Relaxed structures: Fm-3m TaN(100) on P4/mcc NbTe4(100)

9 cells of TaN(100) on 2 of NbTe4(100), with [01-1] along [011]; the film is strained by +4.7% and −0.5% in the plane and −0.6% along its normal. The learned potential PET-MAD placed the film on the substrate, for up to three pairs of terminations. DFT then relaxed up to 6 Å on each side of the interface, with the rest of the substrate held and the rest of the film rigid, and the same atoms of each slab alone.

The interface (54 N, 8 Nb, 54 Ta and 32 Te atoms), relaxed in r2SCAN+rVV10:
148
Lattice="6.5496 6.8945 0 -6.5496 6.8945 0 0 0 38.4" pbc="T T F"
Te 0.634 3.455 6.958
Te -0.64 6.892 6.958
Te 5.909 6.892 6.958
Te 0.634 10.349 6.958
Te -2.065 3.453 8.04
Te -4.488 6.894 8.041
Te 2.062 6.894 8.041
Te -2.065 10.348 8.04
Nb -0.001 1.731 9.168
Nb -0.001 5.178 9.171
Nb -0.001 8.625 9.168
Nb -0.001 12.073 9.171
Te 2.148 3.452 10.033
Te -2.148 6.898 10.037
Te 4.402 6.898 10.037
Te 2.148 10.346 10.033
Te -1.033 3.447 11.277
Te -5.519 6.897 11.277
Te 1.03 6.897 11.277
Te -1.033 10.341 11.277
Te -0.956 6.875 13.448
Te 0.932 3.488 13.462
Te 0.928 10.271 13.468
Te 5.753 6.88 13.588
Te 2.224 6.873 14.561
Te -2.161 3.505 14.68
Te -2.164 10.25 14.678
Te -4.552 6.873 14.814
Nb 0.047 5.25 15.615
Nb 0.044 8.494 15.611
Nb -0.011 1.966 15.664
Nb -0.013 11.791 15.672
Te 4.48 6.881 16.516
Te 2.182 3.462 16.647
Te -2.132 6.862 16.666
Te 2.178 10.288 16.651
Te 1.062 6.878 17.692
Te -0.826 3.637 17.829
Te -0.812 10.092 17.808
Te -5.937 6.899 17.856
N 3.847 6.76 20.216
N 1.743 4.616 20.309
N 1.639 8.982 20.336
N -0.544 11.561 20.443
N -0.44 2.062 20.544
Ta 1.666 6.871 20.488
Ta -0.326 4.249 20.567
N -2.682 4.278 20.57
Ta 3.832 4.588 20.572
N -0.547 6.645 20.618
Ta 5.998 6.801 20.554
Ta 3.856 8.926 20.626
N -2.685 9.264 20.573
Ta -0.55 9.383 20.587
Ta 1.576 11.127 20.625
Ta 1.766 2.444 20.659
Ta -2.658 6.343 20.726
N -4.788 6.639 20.669
Ta 3.9 6.86 22.524
Ta 1.696 4.38 22.563
N 3.874 4.709 22.625
Ta 1.728 8.945 22.584
Ta -0.502 11.245 22.616
Ta -0.552 2.021 22.719
N 1.69 2.047 22.713
Ta -4.637 6.544 22.722
Ta -0.673 6.526 22.707
N 1.613 6.687 22.661
N 6.178 6.669 22.697
N -2.654 7.252 22.661
N -0.461 8.926 22.726
N 3.871 9.185 22.729
N 1.682 11.235 22.744
N -0.485 4.315 22.759
Ta -2.673 4.48 22.751
Ta -2.644 9.32 22.791
N 3.885 6.566 24.737
N 1.701 4.629 24.775
Ta -2.658 6.562 24.784
N -0.466 6.915 24.845
N 1.705 9.177 24.787
N -0.485 11.53 24.806
N -0.485 2.3 24.86
Ta 1.716 2.289 24.922
N -2.655 4.159 24.88
Ta 3.877 4.381 24.904
Ta -0.464 4.564 24.941
N -4.855 6.904 24.858
Ta 1.732 6.871 24.926
Ta 6.042 6.874 24.9
N -2.655 8.785 24.897
Ta 3.874 8.83 24.884
Ta -0.477 9.171 24.926
Ta 1.684 11.438 24.941
Ta -0.484 1.892 26.973
Ta -2.667 4.19 26.973
Ta 1.7 4.19 26.973
Ta -4.85 6.488 26.973
Ta -0.484 6.488 26.973
Ta 3.883 6.488 26.973
Ta -2.667 8.786 26.973
Ta 1.7 8.786 26.973
Ta -0.484 11.084 26.973
N 1.698 1.854 27.079
N -0.485 4.152 27.079
N 3.882 4.152 27.079
N -2.668 6.45 27.079
N 1.698 6.45 27.079
N 6.065 6.45 27.079
N -0.485 8.749 27.079
N 3.882 8.749 27.079
N 1.698 11.047 27.079
N -0.464 2.144 29.129
N -2.647 4.442 29.129
N 1.719 4.442 29.129
N -4.83 6.74 29.129
N -0.464 6.74 29.129
N 3.903 6.74 29.129
N -2.647 9.038 29.129
N 1.719 9.038 29.129
N -0.464 11.336 29.129
Ta 1.721 2.133 29.305
Ta -0.462 4.431 29.305
Ta 3.905 4.431 29.305
Ta -2.645 6.729 29.305
Ta 1.721 6.729 29.305
Ta 6.088 6.729 29.305
Ta -0.462 9.027 29.305
Ta 3.905 9.027 29.305
Ta 1.722 11.325 29.305
Ta -0.472 1.869 31.23
Ta -2.655 4.167 31.23
Ta 1.711 4.167 31.23
Ta -4.838 6.465 31.23
Ta -0.472 6.465 31.23
Ta 3.894 6.465 31.23
Ta -2.655 8.763 31.23
Ta 1.711 8.763 31.23
Ta -0.472 11.061 31.23
N 1.713 1.89 31.554
N -0.47 4.188 31.554
N 3.897 4.188 31.554
N -2.653 6.486 31.554
N 1.713 6.486 31.554
N 6.08 6.486 31.554
N -0.47 8.784 31.554
N 3.897 8.784 31.554
N 1.713 11.083 31.554

The strained slab of Fm-3m TaN(100) alone (54 N and 54 Ta atoms), relaxed in r2SCAN+rVV10:
108
Lattice="6.5496 6.8945 0 -6.5496 6.8945 0 0 0 25.6" pbc="T T F"
N -0.518 2.201 7.143
N 3.805 6.891 7.105
N 1.574 9.083 7.133
N 1.665 4.711 7.153
N -0.601 11.601 7.162
N -2.745 4.361 7.355
N -2.746 9.397 7.396
Ta 3.808 4.735 7.497
N -4.875 6.712 7.457
N -0.617 6.72 7.453
Ta 1.602 6.937 7.539
Ta 6.005 6.945 7.544
Ta 3.799 9.031 7.532
Ta 1.68 2.548 7.583
Ta -0.439 4.359 7.554
Ta -0.619 9.43 7.584
Ta 1.5 11.241 7.553
Ta -2.746 6.418 7.655
Ta -0.566 2.124 9.463
Ta 1.641 4.477 9.485
N 3.802 4.79 9.544
Ta 3.809 6.936 9.456
Ta 1.626 9.028 9.459
Ta -0.586 11.36 9.489
N 1.624 2.118 9.624
N -0.553 4.387 9.636
Ta -2.746 4.535 9.646
Ta -4.747 6.63 9.627
Ta -0.743 6.632 9.626
N 1.531 6.742 9.598
N 6.082 6.73 9.602
N -2.746 7.326 9.565
N -0.564 9.002 9.624
N 3.805 9.252 9.607
N 1.608 11.288 9.636
Ta -2.744 9.402 9.668
N -0.568 2.35 11.672
N 1.629 4.699 11.678
Ta -2.744 6.642 11.69
N 3.805 6.629 11.656
N -4.937 6.982 11.744
N -0.552 6.982 11.744
N 1.633 9.243 11.669
N -0.568 11.594 11.681
Ta 1.616 2.369 11.835
N -2.744 4.215 11.765
Ta 3.806 4.43 11.795
Ta -0.54 4.607 11.829
Ta 1.656 6.951 11.844
Ta 5.955 6.95 11.841
N -2.744 8.85 11.777
Ta 3.809 8.913 11.775
Ta -0.552 9.26 11.835
Ta 1.603 11.501 11.83
Ta -0.563 1.957 13.867
Ta -2.746 4.255 13.867
Ta 1.62 4.255 13.867
Ta -4.93 6.553 13.867
Ta -0.563 6.553 13.867
Ta 3.803 6.553 13.867
Ta -2.746 8.851 13.867
Ta 1.62 8.851 13.867
Ta -0.563 11.149 13.867
N 1.619 1.919 13.972
N -0.564 4.217 13.972
N 3.802 4.217 13.972
N -2.748 6.516 13.972
N 1.619 6.516 13.972
N 5.985 6.516 13.972
N -0.564 8.814 13.972
N 3.802 8.814 13.972
N 1.619 11.112 13.972
N -0.543 2.209 16.023
N -2.727 4.507 16.023
N 1.64 4.507 16.023
N -4.91 6.805 16.023
N -0.543 6.805 16.023
N 3.823 6.805 16.023
N -2.727 9.104 16.023
N 1.64 9.104 16.023
N -0.543 11.402 16.023
Ta 1.642 2.198 16.199
Ta -0.541 4.496 16.199
Ta 3.825 4.496 16.199
Ta -2.725 6.794 16.199
Ta 1.642 6.794 16.199
Ta 6.008 6.794 16.199
Ta -0.541 9.092 16.199
Ta 3.825 9.092 16.199
Ta 1.642 11.39 16.199
Ta -0.552 1.934 18.124
Ta -2.735 4.232 18.124
Ta 1.632 4.232 18.124
Ta -4.918 6.53 18.124
Ta -0.552 6.53 18.124
Ta 3.815 6.53 18.124
Ta -2.735 8.828 18.124
Ta 1.632 8.828 18.124
Ta -0.552 11.126 18.124
N 1.634 1.955 18.448
N -0.549 4.253 18.448
N 3.817 4.253 18.448
N -2.733 6.551 18.448
N 1.634 6.551 18.448
N 6 6.551 18.448
N -0.549 8.85 18.448
N 3.817 8.85 18.448
N 1.634 11.148 18.448
